Relaxed structures: R-3m Bi3Se4(0001) on Im-3m Ta(100)

8 cells of Bi3Se4(0001) on 12 of Ta(100), with [10-10] along [02-1]; the film is strained by +5.0% and −4.4% in the plane and +0.0% along its normal. The learned potential PET-MAD placed the film on the substrate, for up to three pairs of terminations. DFT then relaxed up to 6 Å on each side of the interface, with the rest of the substrate held and the rest of the film rigid, and the same atoms of each slab alone.

The interface (24 Bi, 32 Se and 84 Ta atoms), relaxed in r2SCAN+rVV10:
140
Lattice="3.294 6.588 0 -16.4701 6.588 0 0 0 35.84" pbc="T T F"
Ta -6.594 3.293 6.905
Ta -3.3 3.293 6.905
Ta -0.006 3.293 6.905
Ta -13.182 6.587 6.905
Ta -9.888 6.587 6.905
Ta -6.594 6.587 6.905
Ta -3.3 6.587 6.905
Ta -0.006 6.587 6.905
Ta 3.288 6.587 6.905
Ta -13.182 9.881 6.905
Ta -9.888 9.881 6.905
Ta -6.594 9.881 6.905
Ta -1.651 1.644 8.345
Ta -11.533 4.938 8.345
Ta -8.239 4.938 8.345
Ta -4.945 4.938 8.345
Ta -1.651 4.938 8.345
Ta 1.643 4.938 8.345
Ta -14.827 8.232 8.345
Ta -11.533 8.232 8.345
Ta -8.239 8.232 8.345
Ta -4.945 8.232 8.345
Ta -1.651 8.232 8.345
Ta -11.533 11.526 8.345
Ta -6.59 3.292 10.011
Ta -3.296 3.292 10.011
Ta -0.002 3.292 10.011
Ta -13.178 6.586 10.011
Ta -9.884 6.586 10.011
Ta -6.59 6.586 10.011
Ta -3.296 6.586 10.011
Ta -0.002 6.586 10.011
Ta 3.292 6.586 10.011
Ta -13.178 9.88 10.011
Ta -9.884 9.88 10.011
Ta -6.59 9.88 10.011
Ta -1.647 1.647 11.689
Ta -11.529 4.941 11.689
Ta -8.235 4.941 11.689
Ta -4.941 4.941 11.689
Ta -1.647 4.941 11.689
Ta 1.647 4.941 11.689
Ta -14.823 8.235 11.689
Ta -11.529 8.235 11.689
Ta -8.235 8.235 11.689
Ta -4.941 8.235 11.689
Ta -1.647 8.235 11.689
Ta -11.529 11.529 11.689
Ta -6.59 3.313 13.329
Ta -3.256 3.333 13.334
Ta 0.031 3.338 13.334
Ta -16.453 6.609 13.328
Ta -6.614 6.569 13.343
Ta -3.286 6.588 13.327
Ta 0.033 6.612 13.327
Ta -13.162 9.881 13.331
Ta -13.166 6.544 13.35
Ta -9.915 6.542 13.359
Ta -9.889 9.856 13.372
Ta -6.637 9.877 13.375
Ta -1.568 1.731 14.928
Ta -8.248 4.897 14.945
Ta -4.928 4.953 14.936
Ta -1.591 5.009 14.947
Ta -1.608 8.286 14.94
Ta 1.707 5.018 14.965
Ta -11.589 8.167 14.988
Ta -8.297 8.182 15.037
Ta -4.95 8.24 14.96
Ta -14.766 8.269 14.958
Ta -11.568 11.484 14.964
Ta -11.576 4.85 15.053
Ta -3.197 3.386 16.543
Ta -3.259 6.731 16.536
Ta -6.498 3.178 16.6
Ta -13.384 6.441 16.617
Ta -9.92 6.527 16.638
Ta -6.547 6.628 16.601
Ta -16.332 6.732 16.598
Ta 0.058 6.78 16.555
Ta 0.198 3.404 16.652
Ta -6.592 9.675 16.66
Ta -10.073 9.797 16.668
Ta -13.193 9.932 16.727
Se -8.214 4.872 17.741
Se -1.516 1.835 17.8
Se -4.868 4.945 17.814
Se -1.546 5.141 17.814
Se 1.757 5.22 17.829
Se -11.767 7.993 17.78
Bi -11.647 4.754 18.446
Se -14.896 6.628 18.821
Se -6.382 8.079 18.808
Bi -9.101 8.117 19.132
Bi -3.05 8.029 19.183
Bi -14.795 9.336 19.406
Bi -11.761 10.417 19.462
Bi -0.173 7.959 20.113
Bi -8.05 3.577 20.43
Bi -3.173 4.308 20.959
Se -5.776 4.319 21.932
Se -0.732 2.771 22.446
Se -13.602 11.788 22.447
Se -9.021 6.011 22.471
Se -1.152 6.86 22.515
Se -13.166 7.658 22.471
Se -5.303 8.415 22.506
Se -9.437 10.121 22.478
Bi -2.34 4.634 23.986
Bi -6.457 6.281 23.986
Bi 1.366 7.104 23.986
Bi -10.575 7.928 23.986
Bi -2.752 8.751 23.986
Bi -14.693 9.575 23.986
Bi -6.869 10.398 23.986
Bi -10.987 12.045 23.986
Se -3.514 2.437 25.613
Se -7.631 4.084 25.613
Se 0.192 4.907 25.613
Se -11.749 5.731 25.613
Se -3.925 6.554 25.613
Se -15.866 7.378 25.613
Se -8.043 8.201 25.613
Se -12.161 9.848 25.613
Bi -1.043 2.708 27.59
Bi -5.161 4.356 27.59
Bi -9.278 6.003 27.59
Bi -1.455 6.826 27.59
Bi -13.396 7.649 27.59
Bi -5.573 8.473 27.59
Bi -9.69 10.12 27.59
Bi -13.808 11.767 27.59
Se -2.574 4.635 28.978
Se -6.692 6.282 28.978
Se 1.131 7.105 28.978
Se -10.809 7.929 28.978
Se -2.986 8.752 28.978
Se -14.927 9.576 28.978
Se -7.104 10.399 28.978
Se -11.221 12.046 28.978

The strained slab of R-3m Bi3Se4(0001) alone (24 Bi and 32 Se atoms), relaxed in r2SCAN+rVV10:
56
Lattice="3.294 6.588 0 -16.4701 6.588 0 0 0 23.04" pbc="T T F"
Se -2.101 4.622 6.562
Se -6.219 6.268 6.562
Se 1.605 7.092 6.563
Se -10.337 7.915 6.562
Se -2.514 8.739 6.562
Se -14.454 9.563 6.562
Se -6.631 10.386 6.562
Se -10.748 12.033 6.562
Bi -3.232 2.434 7.933
Bi -7.349 4.081 7.932
Bi 0.474 4.905 7.933
Bi -11.467 5.728 7.933
Bi -3.643 6.552 7.932
Bi -15.584 7.376 7.933
Bi -7.761 8.198 7.932
Bi -11.879 9.845 7.932
Se -0.75 2.684 9.903
Se -4.867 4.331 9.904
Se -8.985 5.979 9.903
Se -1.161 6.802 9.904
Se -13.102 7.626 9.904
Se -5.28 8.449 9.903
Se -9.396 10.097 9.903
Se -13.513 11.743 9.903
Bi -2.339 4.61 11.516
Bi -6.457 6.257 11.516
Bi 1.367 7.08 11.516
Bi -10.574 7.904 11.516
Bi -2.751 8.727 11.516
Bi -14.692 9.551 11.516
Bi -6.868 10.374 11.516
Bi -10.986 12.021 11.516
Se -3.513 2.413 13.142
Se -7.63 4.06 13.142
Se 0.193 4.884 13.142
Se -11.748 5.707 13.142
Se -3.925 6.531 13.142
Se -15.865 7.354 13.142
Se -8.042 8.178 13.142
Se -12.159 9.825 13.142
Bi -1.042 2.685 15.12
Bi -5.16 4.332 15.12
Bi -9.277 5.979 15.12
Bi -1.454 6.802 15.12
Bi -13.395 7.626 15.12
Bi -5.572 8.449 15.12
Bi -9.689 10.096 15.12
Bi -13.807 11.743 15.12
Se -2.573 4.611 16.508
Se -6.691 6.258 16.508
Se 1.132 7.081 16.508
Se -10.809 7.905 16.508
Se -2.985 8.729 16.508
Se -14.926 9.552 16.508
Se -7.103 10.376 16.508
Se -11.22 12.023 16.508
